Relaxed point defects in SrZrO3 (Pnma)

Each is one defect in a periodic cell, named by the atoms that it adds and removes. Nearby atoms may have rearranged, and its site needn't be the most stable one. Unless it was free, the lattice is the bulk crystal's, which may come from another functional.

O in place of one Zr atom (O49Sr16Zr15, charge -2), loosely relaxed in r2SCAN:
80
Lattice="0 0 11.5887 -5.8393 -8.209 5.7944 5.8393 -8.209 5.7944" pbc="T T T"
Sr -0.242 -1.936 2.768
O 1.232 -3.713 4.117
O -1.675 -3.815 4.557
O -0.153 -6.151 5.39
Sr -2.71 -6.014 5.747
Zr 0.034 -4.085 5.787
Zr -0.012 -0.027 5.797
Sr 3.323 -6.434 5.87
O 0.125 -2.054 6.27
O -4.058 -7.753 6.824
O 1.691 -4.477 6.999
O 1.623 -7.879 7.055
O -1.314 -7.915 7.426
O -1.287 -4.404 7.416
O 4.458 -7.949 7.723
O -2.894 -10.248 8.206
O 2.966 -10.303 8.315
Sr 0.152 -6.124 8.563
Sr -0.163 -10.361 8.676
Zr 2.907 -4.126 8.682
Zr -2.884 -8.221 8.751
Zr 2.856 -8.204 8.766
Sr -0.286 -1.929 8.927
O -3.023 -6.178 9.113
O 2.675 -6.158 9.206
O -4.673 -8.485 9.819
O 1.158 -8.713 9.948
O 1.249 -3.759 9.881
O 1.246 -12.076 9.973
O -1.627 -12.053 10.329
O -1.738 -8.602 10.34
O -1.686 -3.808 10.334
O 4.074 -8.521 10.482
O -0.168 -6.217 11.023
O 0.5 -14.396 11.172
Sr -3.127 -10.321 11.544
Zr 0 -12.241 11.646
Sr 2.726 -10.284 11.577
Zr 0.014 -8.181 11.575
Sr 3.15 -6.151 11.649
Sr -2.736 -6.128 11.63
Zr 0.01 -4.122 11.581
O 0.039 -2.223 12.004
O 0.067 -10.291 12.081
O 0.421 -15.504 12.153
O -4.102 -7.917 12.697
O 1.668 -7.864 12.747
O 1.642 -4.544 12.845
O 1.65 -12.577 12.874
O -1.269 -12.853 13.17
O -1.206 -7.851 13.192
O -1.304 -4.498 13.203
O 4.606 -7.898 13.26
O -2.647 -10.335 13.954
O 2.938 -10.257 14.072
Zr -2.898 -8.264 14.43
Sr 0.148 -14.44 14.487
Zr 2.908 -12.307 14.501
Zr 2.899 -8.184 14.505
Sr 0.149 -6.166 14.476
Zr -2.92 -4.127 14.472
Zr 2.886 -4.119 14.465
Sr -0.152 -10.273 14.591
O -2.967 -6.188 14.851
O 2.761 -6.131 14.934
O -4.508 -8.591 15.458
O 1.252 -12.049 15.749
O 1.15 -8.446 15.664
O -1.651 -12.024 16.106
O -1.654 -8.575 16.107
O 4.009 -8.454 16.088
O -0.115 -14.381 16.99
Sr -3.416 -10.038 17.245
Zr -0.005 -12.312 17.392
Sr 2.96 -10.18 17.414
Zr -0.017 -8.22 17.366
O 0.185 -10.265 17.787
O 1.626 -12.675 18.665
O -1.256 -12.636 19.058
Sr 0.242 -14.523 20.295

O in place of one Zr atom (O49Sr16Zr15, charge -4), loosely relaxed in r2SCAN:
80
Lattice="0 0 11.5887 -5.8393 -8.209 5.7944 5.8393 -8.209 5.7944" pbc="T T T"
Sr -0.126 -1.846 2.66
Zr -2.885 -4.126 2.921
Zr 2.913 -4.099 2.917
O 1.205 -3.726 4.124
O -1.698 -3.873 4.618
O -0.094 -6.183 5.437
Sr -2.805 -6.204 5.827
Zr 0.009 -4.093 5.814
Zr -0.006 -0.052 5.804
Sr 3.159 -6.451 5.912
O 0.108 -2.072 6.343
O 1.694 -4.486 7.015
O -4.019 -7.961 7.132
O 1.642 -8.002 7.081
O -1.171 -7.96 7.523
O -1.262 -4.463 7.45
O 4.493 -7.889 7.663
O -2.859 -10.289 8.195
O 3.107 -10.305 8.323
Sr 0.183 -6.153 8.608
Sr -0.209 -10.285 8.7
Zr -2.897 -8.235 8.698
Zr -2.919 -4.108 8.685
Zr 2.915 -4.129 8.695
Zr 2.916 -8.229 8.765
Sr -0.308 -1.903 9.044
O -3.009 -6.171 9.126
O 2.701 -6.172 9.194
O 1.268 -11.971 9.93
O -4.61 -8.572 9.947
O 1.229 -3.796 9.876
O 1.208 -8.67 9.96
O -1.687 -11.759 10.284
O -1.687 -8.603 10.412
O -1.704 -3.858 10.355
O 4.109 -8.547 10.478
O -0.637 -14.126 10.647
O -0.151 -6.225 11.055
Zr -0.043 -12.317 11.544
O 0.508 -14.347 11.559
Sr -3.141 -10.261 11.561
Sr 2.697 -10.316 11.587
Zr 0 -8.234 11.593
Sr -2.716 -6.155 11.605
Zr 0.018 -4.159 11.586
Sr 3.148 -6.164 11.661
O -0.021 -2.231 11.914
O 0.105 -10.286 12.076
O -4.094 -7.908 12.736
O 1.681 -7.865 12.768
O 1.647 -4.518 12.844
O 1.688 -12.498 12.855
O -1.268 -12.735 13.214
O -1.279 -4.52 13.224
O -1.186 -7.859 13.252
O 4.602 -7.88 13.278
O -2.671 -10.313 14.009
O 2.986 -10.26 14.06
Sr 0.256 -14.507 14.221
Sr -0.148 -10.326 14.532
Zr -2.898 -8.258 14.465
Zr 2.896 -8.187 14.524
Sr 0.167 -6.167 14.505
O -2.963 -6.177 14.896
O 2.717 -6.129 14.959
O -4.519 -8.534 15.501
O 1.103 -8.47 15.644
O 1.261 -12.023 15.75
O -1.668 -12.026 16.14
O 3.909 -8.564 16.132
O -1.714 -8.53 16.201
O -0.087 -14.401 16.973
Sr -3.478 -9.966 17.335
Zr -0.01 -12.337 17.369
Sr 2.899 -10.276 17.43
Zr -0.015 -8.258 17.386
O 0.176 -10.299 17.791
O 1.669 -12.662 18.649
O -1.245 -12.687 19.057
Sr 0.33 -14.477 20.126

O in place of one Zr atom (O49Sr16Zr15, charge -6), loosely relaxed in r2SCAN:
80
Lattice="0 0 11.5887 -5.8393 -8.209 5.7944 5.8393 -8.209 5.7944" pbc="T T T"
Sr -0.13 -1.975 2.777
O 1.342 -3.796 4.215
O -1.607 -3.876 4.53
O -0.14 -6.197 5.445
Zr 0.041 -4.124 5.847
Zr -0.006 -0.008 5.817
Sr -2.979 -6.191 5.855
Sr 3.419 -6.575 6.061
O 0.135 -2.092 6.333
O 1.696 -8.056 7.055
O -3.976 -8.001 7.133
O 1.662 -4.556 7.089
O -1.229 -4.435 7.47
O -1.088 -8.027 7.569
O 4.526 -7.982 7.739
O -2.789 -10.291 8.181
O 3.036 -10.33 8.325
Sr -0.027 -10.305 8.514
Zr -2.861 -8.324 8.705
Sr 0.168 -6.18 8.697
Zr 2.923 -4.159 8.718
Zr -2.942 -4.14 8.682
Zr 2.923 -8.265 8.849
Zr -2.713 -12.334 8.877
Sr -0.293 -1.998 8.917
O -2.988 -6.19 9.056
O 2.697 -6.209 9.236
O 1.283 -11.976 9.933
O -4.592 -8.625 9.948
O 1.122 -8.648 9.889
O 1.217 -3.782 9.891
O -1.574 -13.455 10.194
O -1.509 -11.137 10.219
O -1.69 -3.923 10.361
O 4.126 -8.67 10.486
O -1.769 -8.311 10.539
O 0.028 -6.216 11.216
Zr -0.189 -12.33 11.421
O 0.393 -14.263 11.523
Sr 2.667 -10.394 11.635
Sr -3.159 -10.17 11.601
Zr 0.007 -8.306 11.627
Sr -2.682 -6.163 11.574
Zr 0.045 -4.136 11.632
Sr 3.056 -6.08 11.802
O -0.183 -2.198 11.954
O 0.107 -10.291 12.165
O 1.828 -8.128 12.583
O -4.062 -7.946 12.735
O 1.718 -12.445 12.84
O 1.689 -4.214 12.82
O -1.303 -12.72 13.218
O -1.287 -4.543 13.243
O -1.121 -7.887 13.348
O 4.646 -7.915 13.268
O -2.689 -10.329 14.028
Sr 0.332 -14.526 14.079
O 3.04 -10.278 14.134
Zr 2.845 -8.189 14.445
O 2.522 -6.181 14.386
Zr -2.896 -8.268 14.485
Zr -2.942 -4.168 14.488
Sr -0.173 -10.362 14.59
Sr 0.118 -6.086 14.568
O -3.053 -6.208 14.931
O -4.51 -8.656 15.53
O 1.125 -8.426 15.609
O 1.238 -12.103 15.692
O 4.034 -8.372 16.027
O -1.686 -12.043 16.158
O -1.713 -8.551 16.215
O -0.114 -14.428 16.872
Zr 0.02 -12.399 17.365
Sr 3.074 -10.204 17.418
Sr -3.477 -10.045 17.383
Zr 0.005 -8.247 17.387
O 0.203 -10.311 17.625
O 1.731 -12.604 18.57
O -1.176 -12.642 19.036
Sr 0.104 -14.776 20.738

O in place of one Zr atom (O49Sr16Zr15, charge +1, atomic moments summing to 2.6 μB), loosely relaxed in r2SCAN:
80
Lattice="0 0 11.5887 -5.8393 -8.209 5.7944 5.8393 -8.209 5.7944" pbc="T T T"
Sr -0.126 -2.077 2.97
O 1.263 -3.778 4.156
O -1.627 -3.824 4.515
O -0.143 -6.156 5.441
Sr 3.284 -6.306 5.764
Sr -2.785 -6.118 5.82
Zr 0.017 -4.103 5.812
Zr 0.003 -0.022 5.808
O 0.102 -2.064 6.261
O 1.732 -7.952 7.002
O -4.44 -7.785 7.047
O 1.71 -4.472 6.997
O -1.356 -7.9 7.402
O 4.997 -7.925 7.502
O -1.265 -4.406 7.453
O 3.179 -10.256 8.18
O -2.913 -10.233 8.189
Sr 0.189 -6.163 8.533
Zr -2.923 -12.285 8.71
Sr -0.22 -10.306 8.697
Zr 2.839 -8.291 8.75
Zr 2.904 -4.146 8.667
Zr -2.881 -8.245 8.81
Sr -0.273 -2.008 8.835
O 2.982 -6.23 9.005
O -3.068 -6.177 9.069
O 1.323 -11.862 9.942
O 1.25 -8.569 9.87
O 1.218 -3.938 9.874
O -4.563 -8.554 9.964
O -1.643 -11.881 10.286
O -1.673 -8.616 10.327
O 4.195 -8.55 10.302
O -1.677 -3.713 10.345
O -0.197 -6.229 10.99
O -0.105 -14.189 11.109
Zr -0.054 -4.274 11.523
Zr 0.026 -12.267 11.556
Sr -3.106 -10.303 11.621
Sr 2.789 -10.298 11.575
Zr 0.026 -8.212 11.609
Sr -2.846 -6.127 11.604
Sr 3.156 -6.125 11.611
O 0.146 -10.199 12.045
O 0.321 -2.292 12.145
O 0.132 -16.22 12.309
O 1.66 -7.793 12.731
O 1.666 -12.6 12.838
O -4.153 -7.901 12.815
O 1.6 -4.408 12.823
O -1.244 -12.485 13.234
O -1.235 -7.856 13.214
O 4.551 -7.916 13.2
O -1.318 -4.591 13.18
O 2.927 -10.267 14.044
O -2.899 -10.242 14.168
Zr -2.847 -8.14 14.435
Sr 0.166 -14.174 14.542
Zr 2.917 -12.298 14.472
Sr -0.163 -10.306 14.533
Zr 2.896 -8.204 14.488
Sr 0.192 -6.142 14.521
Zr -2.914 -4.097 14.469
O -3.126 -6.157 14.944
O 2.794 -6.118 14.875
O 1.249 -12.048 15.744
O -4.502 -8.714 15.653
O 1.155 -8.469 15.66
O -1.677 -12.07 16.135
O -1.662 -8.476 16.115
O 4.021 -8.523 16.06
O -0.07 -14.373 17.002
Sr -3.127 -10.251 17.255
Sr 2.726 -10.21 17.302
Zr -0.016 -12.303 17.417
Zr -0.018 -8.206 17.353
O 0.075 -10.254 17.779
O 1.642 -12.588 18.653
O -1.275 -12.62 19.045
Sr 0.105 -14.46 20.307

O in place of one Zr atom (O49Sr16Zr15, charge -1, atomic moments summing to 0.9 μB), loosely relaxed in r2SCAN:
80
Lattice="0 0 11.5887 -5.8393 -8.209 5.7944 5.8393 -8.209 5.7944" pbc="T T T"
Sr -0.192 -1.964 2.789
O 1.244 -3.709 4.13
O -1.666 -3.819 4.563
O -0.126 -6.144 5.403
Sr -2.675 -6.05 5.77
Zr 0.035 -4.076 5.8
Zr 0.004 -0.021 5.808
Sr 3.256 -6.351 5.856
O 0.131 -2.048 6.289
O -4.299 -7.681 6.846
O 1.71 -4.463 6.996
O 1.632 -7.888 7.063
O -1.365 -7.893 7.393
O -1.284 -4.408 7.422
O 4.507 -7.861 7.637
O -2.914 -10.245 8.179
O 3.011 -10.285 8.322
Sr 0.174 -6.129 8.572
Sr -0.134 -10.374 8.679
Zr 2.907 -4.122 8.696
Zr -2.857 -8.253 8.792
Zr 2.892 -8.197 8.751
Sr -0.275 -1.917 8.941
O -3.038 -6.202 9.08
O 2.708 -6.159 9.199
O -4.646 -8.491 9.84
O 1.195 -8.664 9.915
O 1.239 -3.763 9.881
O 1.237 -12.12 9.986
O -1.63 -12.096 10.348
O -1.698 -8.648 10.321
O -1.712 -3.817 10.34
O 4.122 -8.514 10.428
O -0.181 -6.214 11.022
O 0.212 -14.573 11.298
Sr -3.115 -10.329 11.576
Sr 2.773 -10.266 11.577
Zr 0.038 -8.153 11.579
Sr -2.745 -6.103 11.632
Zr 0.002 -4.113 11.579
Zr 0.004 -12.213 11.669
Sr 3.156 -6.15 11.655
O 0.365 -15.846 11.865
O 0.044 -2.207 11.981
O 0.08 -10.29 12.06
O -4.104 -7.901 12.714
O 1.679 -7.875 12.733
O 1.658 -12.626 12.835
O 1.641 -4.517 12.838
O -1.25 -12.78 13.212
O -1.202 -7.866 13.181
O 4.601 -7.891 13.249
O -1.296 -4.485 13.214
O -2.665 -10.319 13.993
O 2.932 -10.268 14.073
Zr -2.903 -8.241 14.442
Sr 0.179 -14.395 14.504
Zr 2.913 -12.31 14.493
Zr 2.902 -8.186 14.507
Sr 0.154 -6.17 14.478
Zr -2.908 -4.128 14.482
Zr 2.888 -4.115 14.463
Sr -0.161 -10.255 14.59
O -2.982 -6.173 14.881
O 2.753 -6.125 14.916
O -4.497 -8.561 15.511
O 1.225 -12.081 15.719
O 1.159 -8.44 15.67
O -1.652 -8.549 16.116
O 4.023 -8.437 16.076
O -1.681 -11.999 16.151
O -0.108 -14.37 16.993
Sr -3.339 -10.11 17.243
Zr 0 -12.303 17.394
Sr 2.951 -10.167 17.417
Zr -0.007 -8.219 17.367
O 0.193 -10.26 17.786
O 1.632 -12.639 18.672
O -1.247 -12.63 19.068
Sr 0.224 -14.48 20.294

O in place of one Zr atom (O49Sr16Zr15, charge -3, atomic moments summing to 0.9 μB), loosely relaxed in r2SCAN:
80
Lattice="0 0 11.5887 -5.8393 -8.209 5.7944 5.8393 -8.209 5.7944" pbc="T T T"
Sr -0.141 -1.85 2.682
Zr -2.894 -4.131 2.921
O 1.22 -3.708 4.126
O -1.682 -3.848 4.595
O -0.094 -6.167 5.434
Sr -2.729 -6.215 5.835
Zr 0.01 -4.078 5.808
Zr -0.006 -0.045 5.801
Sr 3.112 -6.395 5.903
O 0.116 -2.06 6.348
O 1.697 -4.465 7.012
O 1.63 -7.969 7.085
O -4.058 -7.949 7.139
O -1.278 -4.445 7.434
O -1.195 -7.944 7.495
O 4.469 -7.889 7.633
O -2.829 -10.291 8.208
O 3.062 -10.303 8.342
Sr 0.171 -6.144 8.597
Sr -0.185 -10.301 8.693
Zr -2.892 -8.236 8.697
Zr -2.923 -4.108 8.689
Zr 2.909 -4.114 8.705
Zr 2.913 -8.211 8.757
Sr -0.299 -1.896 9.016
O -3.006 -6.172 9.114
O 2.694 -6.159 9.198
O -4.604 -8.563 9.949
O 1.231 -3.779 9.879
O 1.234 -12.053 9.958
O 1.205 -8.684 9.966
O -1.661 -11.893 10.326
O -1.713 -3.849 10.34
O -1.684 -8.619 10.389
O 4.123 -8.534 10.455
O -0.491 -14.338 10.777
O -0.168 -6.222 11.043
O 0.557 -14.532 11.623
Zr -0.041 -12.235 11.621
Sr -3.138 -10.26 11.55
Sr 2.721 -10.291 11.567
Zr 0.001 -8.199 11.577
Sr -2.732 -6.149 11.602
Zr 0.004 -4.15 11.579
Sr 3.147 -6.156 11.655
O -0.042 -2.229 11.917
O 0.085 -10.296 12.09
O -4.108 -7.893 12.746
O 1.679 -12.562 12.815
O 1.671 -7.863 12.75
O 1.64 -4.495 12.841
O -1.26 -12.771 13.213
O -1.186 -7.862 13.234
O -1.292 -4.503 13.214
O 4.59 -7.884 13.263
O -2.667 -10.312 13.996
O 2.948 -10.266 14.053
Sr 0.235 -14.515 14.308
Zr -2.901 -8.252 14.462
Zr 2.89 -8.182 14.509
Sr 0.149 -6.164 14.499
Zr 2.904 -4.105 14.483
Sr -0.161 -10.272 14.572
O -2.957 -6.177 14.902
O 2.723 -6.123 14.949
O -4.515 -8.531 15.505
O 1.231 -12.054 15.714
O 1.125 -8.447 15.655
O 3.939 -8.534 16.1
O -1.684 -11.996 16.152
O -1.692 -8.539 16.183
O -0.098 -14.393 16.968
Sr -3.471 -9.978 17.321
Zr -0.006 -12.325 17.362
Sr 2.944 -10.23 17.445
Zr -0.005 -8.251 17.384
O 0.203 -10.29 17.782
O 1.654 -12.659 18.655
O -1.247 -12.67 19.055
Sr 0.316 -14.46 20.101

O in place of one Zr atom (O49Sr16Zr15, charge -5, atomic moments summing to 0.9 μB), loosely relaxed in r2SCAN:
80
Lattice="0 0 11.5887 -5.8393 -8.209 5.7944 5.8393 -8.209 5.7944" pbc="T T T"
Sr -0.154 -1.962 2.786
O 1.325 -3.783 4.189
O -1.61 -3.868 4.524
O -0.152 -6.195 5.45
Sr -2.965 -6.223 5.841
Zr 0.026 -4.133 5.837
Zr -0.004 -0.006 5.814
Sr 3.416 -6.529 6.063
O 0.108 -2.091 6.313
O 1.697 -8.022 7.048
O -3.976 -8.004 7.143
O 1.682 -4.52 7.064
O -1.226 -4.416 7.477
O -1.086 -8.05 7.567
O 4.51 -7.98 7.712
O -2.796 -10.302 8.172
O 3.017 -10.329 8.321
Sr -0.003 -10.325 8.508
Zr -2.852 -8.318 8.711
Sr 0.168 -6.181 8.67
Zr 2.922 -4.154 8.731
Zr -2.932 -4.146 8.704
Zr -2.812 -12.318 8.757
Zr 2.915 -8.258 8.835
Sr -0.276 -1.993 8.89
O -2.938 -6.205 9.075
O 2.693 -6.203 9.229
O 1.286 -11.988 9.947
O 1.13 -8.663 9.893
O -4.594 -8.613 9.941
O 1.204 -3.788 9.891
O -1.584 -13.24 10.227
O -1.513 -11.243 10.242
O -1.708 -3.902 10.375
O 4.125 -8.645 10.474
O -1.756 -8.463 10.531
O -0.04 -6.232 11.176
O 0.361 -14.28 11.533
Zr -0.065 -12.335 11.535
Sr 2.717 -10.373 11.638
Sr -3.205 -10.211 11.629
Zr 0.013 -8.308 11.624
Sr -2.679 -6.197 11.594
Zr 0.021 -4.148 11.614
Sr 3.101 -6.104 11.769
O -0.173 -2.213 11.965
O 0.159 -10.297 12.184
O 1.821 -8.083 12.596
O -4.067 -7.966 12.729
O 1.749 -12.476 12.824
O 1.686 -4.265 12.809
O -1.283 -4.558 13.243
O -1.274 -12.713 13.251
O -1.132 -7.885 13.332
O 4.64 -7.917 13.265
O -2.699 -10.328 14.039
Sr 0.324 -14.555 14.131
O 3.034 -10.278 14.161
Zr 2.849 -8.194 14.45
O 2.564 -6.17 14.443
Zr -2.901 -8.265 14.48
Zr -2.938 -4.172 14.482
Sr -0.184 -10.347 14.615
Sr 0.119 -6.114 14.567
O -3.068 -6.208 14.923
O -4.524 -8.63 15.524
O 1.127 -8.416 15.607
O 1.207 -12.151 15.653
O 4.053 -8.292 16.027
O -1.697 -12.035 16.174
O -1.716 -8.544 16.214
O -0.125 -14.429 16.874
Zr 0.03 -12.4 17.359
Sr 3.121 -10.143 17.428
Sr -3.499 -10.032 17.361
Zr 0.01 -8.248 17.385
O 0.227 -10.312 17.616
O 1.724 -12.616 18.571
O -1.182 -12.644 19.038
Sr 0.086 -14.748 20.729

Sr in place of one O atom (O47Sr17Zr16, charge +2), loosely relaxed in r2SCAN:
80
Lattice="0 0 11.5887 -5.8393 -8.209 5.7944 5.8393 -8.209 5.7944" pbc="T T T"
Sr -0.264 -2.073 2.899
O 1.194 -3.744 4.083
O -1.726 -3.803 4.611
O 0.02 -6.157 5.442
Sr 3.207 -6.158 5.706
Zr -0.033 -4.029 5.732
Sr -2.713 -6.157 5.907
O 0.059 -2.043 6.234
O 1.8 -8.054 6.896
O 1.801 -4.26 6.895
O -4.154 -7.953 6.996
O 4.65 -8.006 7.488
O -1.203 -7.803 7.519
O -1.201 -4.51 7.518
Sr 0.837 -6.156 7.825
O -2.705 -10.288 8.239
O 2.951 -10.266 8.335
Zr 2.861 -12.304 8.747
Sr -0.149 -10.173 8.724
Zr -3.082 -8.352 8.657
Zr 2.965 -8.253 8.695
Sr -0.149 -2.143 8.724
O 2.999 -6.157 8.932
Sr -1.141 -6.156 9.469
O 1.208 -11.951 9.942
O -4.639 -8.581 9.914
O 1.202 -8.306 9.898
O 1.202 -4.01 9.898
O -1.71 -12.056 10.365
O 4.142 -8.532 10.363
O -1.742 -8.355 10.371
O -1.742 -3.958 10.372
O -0.108 -14.365 11.207
Zr -0.021 -12.301 11.575
Sr -3.11 -10.261 11.598
Sr 2.71 -10.224 11.551
Zr 5.788 -8.197 11.617
O -0.181 -6.157 11.601
Sr 3.001 -6.157 11.568
Zr -0.027 -8.233 11.66
Zr -0.027 -4.081 11.66
Sr -2.912 -6.157 11.909
O 0.069 -10.25 11.966
O 0.069 -2.063 11.965
O 1.685 -12.57 12.791
O 1.675 -7.966 12.812
O 1.675 -4.348 12.812
O -4.236 -7.935 12.878
O 4.542 -7.837 13.225
O -1.188 -12.516 13.284
O -1.282 -8.022 13.328
O -1.283 -4.292 13.328
O 3.139 -10.235 14.034
O -2.888 -10.257 14.131
Sr 0.128 -6.157 14.425
Sr 0.067 -14.367 14.461
Zr -2.874 -12.27 14.489
Zr 2.755 -12.17 14.453
Sr -0.265 -10.24 14.488
Zr -2.979 -8.218 14.542
Zr 2.903 -8.197 14.481
Zr 2.902 -4.118 14.481
O -3.048 -6.157 14.873
O 2.748 -6.157 14.883
O 1.199 -11.936 15.708
O -4.632 -8.57 15.735
O 1.194 -8.569 15.672
O -1.698 -11.992 16.159
O -1.726 -8.511 16.2
O 4.129 -8.466 16.16
O -0.086 -14.366 16.959
Sr -3.13 -10.299 17.345
Zr -0.033 -8.285 17.32
Zr -0.052 -12.325 17.412
Sr 2.729 -10.262 17.393
Zr 5.818 -8.222 17.369
O 0.058 -10.271 17.824
O 1.603 -12.588 18.673
O -1.297 -12.686 19.02
Sr 0.114 -14.366 20.264

Sr in place of one O atom (O47Sr17Zr16, charge +4), loosely relaxed in r2SCAN:
80
Lattice="0 0 11.5887 -5.8393 -8.209 5.7944 5.8393 -8.209 5.7944" pbc="T T T"
Sr -0.211 -2.11 2.928
O 1.266 -3.775 4.171
O -1.658 -3.809 4.606
O -0.057 -6.157 5.462
Sr -2.751 -6.157 5.804
Sr 3.103 -6.156 5.842
Zr 0.007 -4.092 5.801
O 0.072 -2.059 6.238
O 1.674 -7.928 7.056
O 1.674 -4.385 7.056
O -4.218 -7.773 7.159
O 4.56 -7.957 7.385
O -1.36 -7.714 7.574
O -1.36 -4.597 7.572
O -2.812 -10.443 7.989
O 3.033 -10.258 8.362
Sr 0.615 -6.156 8.424
Zr -3.007 -8.647 8.53
Sr -0.05 -10.3 8.741
Zr 2.978 -8.227 8.679
Sr -0.053 -2.015 8.742
Zr 2.918 -12.277 8.785
O 3.011 -6.157 9.021
Sr -2.052 -6.156 9.484
O -4.492 -8.564 9.926
O 1.326 -11.958 10.046
O 1.299 -8.427 9.957
O 1.3 -3.888 9.958
O -1.607 -11.967 10.246
O -1.733 -8.498 10.24
O -1.732 -3.814 10.238
O 4.27 -8.462 10.285
O -0.338 -6.157 11.003
O -0.127 -14.366 11.176
Sr 2.737 -10.12 11.364
Zr -0.009 -12.308 11.582
Sr -3.052 -10.281 11.628
Zr -5.819 -8.207 11.605
Zr -0.036 -8.193 11.588
Sr 3.085 -6.157 11.584
Zr -0.037 -4.121 11.588
O 0.086 -10.227 11.983
O 0.086 -2.086 11.981
Sr -2.93 -6.157 12.216
O 1.554 -7.766 12.859
O 1.554 -4.545 12.859
O 1.621 -12.75 12.954
O -4.261 -8.024 12.982
O 4.506 -7.769 13.141
O -1.28 -12.567 13.178
O -1.319 -7.903 13.229
O -1.319 -4.411 13.228
O 3.027 -10.079 13.782
O -2.805 -10.265 14.157
Zr 2.832 -11.875 14.324
Sr -0.031 -14.365 14.443
Zr -2.861 -12.296 14.473
Sr -0.212 -10.203 14.518
Zr 2.905 -8.108 14.467
Sr 0.13 -6.156 14.492
Zr 2.905 -4.205 14.467
Zr -2.921 -8.245 14.579
O -3.034 -6.157 14.805
O 2.808 -6.157 14.992
O 1.349 -11.958 15.722
O -4.514 -8.566 15.839
O 1.265 -8.537 15.76
O 4.231 -8.555 16.04
O -1.569 -12.062 16.079
O -1.659 -8.504 16.195
O 0.231 -14.366 16.964
Sr -3.102 -10.403 17.159
Zr 0.021 -12.316 17.399
Sr 2.787 -10.242 17.423
Zr 0.007 -8.222 17.39
Zr 5.831 -8.214 17.376
O 0.073 -10.255 17.826
O 1.577 -12.5 18.778
O -1.333 -12.754 18.934
Sr 0.092 -14.366 20.271

Sr in place of one O atom (O47Sr17Zr16, charge +3, atomic moments summing to 0.3 μB), relaxed in r2SCAN:
80
Lattice="0 0 11.5887 -5.8393 -8.209 5.7944 5.8393 -8.209 5.7944" pbc="T T T"
Sr -0.257 -2.063 2.9
O 1.195 -3.747 4.086
O -1.725 -3.818 4.618
O 0.007 -6.157 5.459
Sr 3.202 -6.157 5.742
Zr -0.02 -4.033 5.724
Sr -2.714 -6.157 5.844
O 0.041 -2.047 6.228
O 1.78 -8.045 6.905
O 1.78 -4.269 6.906
O -4.168 -7.87 7.047
O 4.633 -8.011 7.475
O -1.25 -7.781 7.541
O -1.25 -4.532 7.54
Sr 0.803 -6.157 7.865
O -2.742 -10.308 8.197
O 2.941 -10.259 8.358
Zr -3.04 -8.432 8.627
Sr -0.113 -10.218 8.722
Zr 2.958 -8.243 8.693
Sr -0.114 -2.097 8.722
Zr 2.871 -12.292 8.754
O 3.002 -6.157 8.921
Sr -1.221 -6.157 9.501
O -4.613 -8.563 9.91
O 1.184 -8.29 9.887
O 1.185 -4.024 9.888
O 1.233 -11.971 9.967
O -1.691 -12.028 10.346
O 4.148 -8.506 10.354
O -1.768 -8.353 10.365
O -1.767 -3.96 10.364
O -0.125 -14.366 11.199
Sr 2.725 -10.203 11.51
Zr -0.015 -12.308 11.582
Sr -3.103 -10.259 11.615
Zr 5.804 -8.197 11.606
O -0.218 -6.157 11.573
Sr 3.027 -6.157 11.557
Zr -0.015 -8.234 11.661
Zr -0.015 -4.08 11.661
O 0.105 -10.252 11.966
Sr -2.891 -6.157 12.016
O 0.104 -2.061 11.965
O 1.671 -12.652 12.842
O 1.665 -7.929 12.818
O 1.665 -4.384 12.819
O -4.243 -7.963 12.894
O 4.535 -7.835 13.216
O -1.206 -12.511 13.269
O -1.287 -8.033 13.316
O -1.287 -4.281 13.315
O 3.1 -10.214 13.991
O -2.899 -10.264 14.154
Sr 0.054 -14.366 14.446
Zr 2.798 -12.09 14.421
Sr 0.122 -6.157 14.423
Zr -2.881 -12.281 14.488
Sr -0.258 -10.251 14.489
Zr -2.968 -8.231 14.548
Zr 2.908 -8.167 14.483
Zr 2.907 -4.147 14.483
O -3.027 -6.157 14.817
O 2.75 -6.157 14.915
O 1.226 -11.957 15.704
O 1.195 -8.567 15.674
O -4.607 -8.55 15.761
O -1.691 -12.017 16.149
O 4.148 -8.493 16.141
O -1.725 -8.495 16.207
O -0.037 -14.366 16.957
Sr -3.114 -10.32 17.304
Zr -0.02 -8.281 17.313
Zr -0.035 -12.326 17.4
Sr 2.737 -10.264 17.409
Zr 5.824 -8.215 17.376
O 0.041 -10.267 17.817
O 1.596 -12.561 18.689
O -1.305 -12.689 19.01
Sr 0.119 -14.367 20.262
